Relaxed structures: Si0.03125Ge0.96875/Si0.625Ge0.375 on Si0.375Ge0.625(001)

Each layer is strained to the substrate's lattice, and an alloy is one quasirandom cell.

A superlattice of the two layers (Ge62Si34), relaxed in r2SCAN:
96
Lattice="7.8743 0 0 0 7.8743 0 0 0 33.4836" pbc="T T T"
Si 0.011 0.006 0.69
Ge 3.924 0.005 0.679
Ge 0.004 3.928 0.68
Ge 3.933 3.931 0.67
Ge 1.943 0.007 2.106
Ge 5.93 0.002 2.082
Ge 1.97 3.929 2.116
Ge 5.903 3.935 2.106
Ge 1.967 1.966 3.548
Ge 5.908 1.963 3.531
Ge 1.966 5.907 3.534
Ge 5.908 5.911 3.527
Ge 3.941 1.965 4.969
Ge 7.87 1.969 4.971
Ge 3.938 5.909 4.962
Ge 7.873 5.905 4.966
Ge 3.939 3.938 6.401
Ge 7.873 3.938 6.4
Ge 3.938 7.873 6.4
Ge 7.873 7.873 6.4
Ge 1.969 0 7.829
Ge 5.905 -0.001 7.831
Ge 1.965 3.938 7.835
Ge 5.91 3.938 7.837
Ge 1.965 1.965 9.266
Ge 5.91 1.966 9.265
Ge 1.965 5.91 9.266
Ge 5.91 5.909 9.265
Ge -0.001 1.943 10.709
Ge 3.939 1.97 10.692
Ge 3.939 5.905 10.691
Ge 7.873 5.933 10.708
Si 7.871 -0.001 12.108
Ge 0 3.939 12.115
Ge 3.939 3.939 12.127
Ge 3.942 7.874 12.121
Ge 5.942 0 13.527
Ge 1.934 7.872 13.51
Ge 1.962 3.94 13.55
Ge 5.914 3.938 13.554
Ge 1.955 1.955 14.954
Ge 5.922 1.963 14.975
Ge 1.954 5.92 14.967
Ge 5.922 5.912 14.977
Ge 0.011 1.964 16.423
Ge 3.928 1.956 16.37
Ge 0.006 5.912 16.435
Ge 3.934 5.92 16.381
Si 0.003 0.006 17.817
Ge 3.935 0.007 17.829
Si 0.032 3.932 17.795
Ge 3.905 3.932 17.792
Si 1.936 0.004 19.178
Si 5.939 0.025 19.168
Si 1.938 3.933 19.183
Ge 5.937 3.911 19.159
Si 5.923 1.944 20.54
Si 1.95 1.963 20.521
Si 1.952 5.911 20.507
Ge 5.922 5.93 20.546
Si 3.935 1.959 21.828
Si 3.899 5.913 21.847
Si 0.002 1.96 21.894
Si 0.04 5.912 21.904
Ge 3.927 0.002 23.231
Si 0.029 3.939 23.216
Ge 3.906 3.932 23.202
Si 0.007 7.87 23.243
Si 1.942 0.023 24.595
Si 1.942 3.913 24.593
Ge 5.931 3.97 24.588
Si 5.929 7.844 24.591
Si 1.952 1.965 25.929
Ge 5.922 1.943 25.956
Ge 1.979 5.909 25.952
Si 5.895 5.932 25.98
Ge 3.899 1.962 27.315
Si 3.954 5.913 27.322
Ge 0.04 1.961 27.376
Ge 7.855 5.915 27.382
Si 0.029 3.936 28.741
Ge 3.908 3.962 28.716
Ge 3.928 7.851 28.737
Si 0.01 0.004 28.77
Si 5.926 0.026 30.089
Si 1.943 3.948 30.117
Ge 5.932 3.909 30.098
Si 1.949 7.865 30.119
Si 1.962 1.965 31.441
Si 5.911 1.937 31.47
Si 1.956 5.909 31.463
Ge 5.918 5.938 31.473
Si 0.006 1.937 32.8
Si 3.93 1.963 32.772
Si 0.028 5.934 32.836
Si 3.909 5.91 32.797
